Relaxed structures: P-4m2 Si3Ge(112) [diamond structure (110)] on Pnnm RuSb2(110)

2 cells of Si3Ge(112) on 3 of RuSb2(110), with [02-1] along [1-11]; the film is strained by +1.2% and +0.3% in the plane and −0.4% along its normal. The learned potential PET-MAD placed the film on the substrate, for up to three pairs of terminations. DFT then relaxed up to 6 Å on each side of the interface, with the rest of the substrate held and the rest of the film rigid, and the same atoms of each slab alone.

The strained slab of P-4m2 Si3Ge(112) [diamond structure (110)] alone (Ge24H8Si72), relaxed in r2SCAN+rVV10:
104
Lattice="3.2012 8.9645 0 -9.6037 0 0 0 0 36" pbc="T T F"
Ge -8.905 0.845 6.676
Ge -2.503 5.328 6.676
Si -5.656 2.936 6.892
Si 0.746 7.418 6.892
Si -6.638 0.918 7.505
Si -3.417 3.255 7.481
Si -0.236 5.4 7.506
Si -6.619 7.736 7.48
Si -6.445 3.985 8.85
Si -0.042 8.467 8.85
Ge -2.364 1.72 8.908
Si 0.034 1.697 8.892
Si 0.808 3.921 8.933
Ge -5.565 6.202 8.907
Si -3.167 6.179 8.892
Si -2.393 8.404 8.932
Si -8.819 0.619 10.844
Si -6.446 0.629 10.824
Ge -5.62 2.885 10.818
Si -2.416 5.101 10.844
Si -0.043 5.112 10.824
Ge 0.783 7.368 10.818
Si -3.211 2.879 10.867
Si -6.412 7.361 10.867
Si -2.417 1.739 12.78
Si -0.046 1.737 12.759
Si -6.398 3.989 12.792
Ge 0.796 3.981 12.769
Si -5.619 6.221 12.78
Si -3.247 6.219 12.759
Ge -2.406 8.463 12.769
Si 0.005 8.471 12.792
Ge -8.801 0.625 14.701
Si -6.39 0.632 14.724
Si -5.611 2.865 14.711
Si -3.24 2.863 14.69
Ge -2.398 5.107 14.701
Si 0.012 5.114 14.724
Si -6.441 7.345 14.69
Si 0.791 7.347 14.711
Ge -2.391 1.75 16.633
Si -6.434 3.988 16.622
Si 0.799 3.991 16.643
Ge -5.592 6.233 16.633
Si -2.402 8.473 16.643
Si -0.031 8.471 16.622
Si 0.02 1.758 16.656
Si -3.181 6.24 16.656
Si -8.797 0.634 18.575
Si -6.426 0.632 18.554
Ge -5.584 2.876 18.564
Si -3.174 2.884 18.587
Si -2.395 5.117 18.575
Si -0.024 5.114 18.554
Si -6.375 7.366 18.587
Ge 0.818 7.358 18.564
Si -2.387 1.76 20.506
Si -0.016 1.758 20.485
Si -6.368 4.01 20.519
Ge 0.826 4.002 20.496
Si -5.588 6.242 20.506
Si -3.217 6.24 20.485
Ge -2.376 8.484 20.496
Si 0.035 8.492 20.519
Ge -8.771 0.645 22.428
Si -5.581 2.886 22.438
Si -3.21 2.884 22.417
Ge -2.368 5.128 22.428
Si -6.411 7.366 22.417
Si 0.821 7.368 22.438
Si -6.36 0.653 22.451
Si 0.042 5.135 22.451
Si -6.41 3.99 24.343
Si -0.007 8.472 24.343
Ge -2.378 1.76 24.359
Si 0.033 1.782 24.378
Si 0.826 4.003 24.359
Ge -5.579 6.242 24.359
Si -3.168 6.264 24.378
Si -2.375 8.485 24.359
Si -8.773 0.634 26.273
Si -6.406 0.622 26.27
Ge -5.582 2.877 26.296
Si -3.175 2.903 26.306
Si -2.371 5.116 26.273
Si -0.004 5.104 26.27
Si -6.376 7.385 26.306
Ge 0.82 7.359 26.296
Si 0.001 1.732 28.172
Si -2.352 1.751 28.177
Si -6.396 4.044 28.209
Ge 0.826 3.967 28.19
Si -5.553 6.233 28.177
Si -3.2 6.215 28.172
Ge -2.375 8.449 28.19
Si 0.007 8.526 28.209
H -6.101 0.205 29.444
H -9.121 1.026 29.398
H -2.807 2.46 29.414
H -5.904 3.333 29.428
H 0.301 4.687 29.444
H -2.718 5.508 29.398
H -6.008 6.942 29.414
H 0.498 7.815 29.428
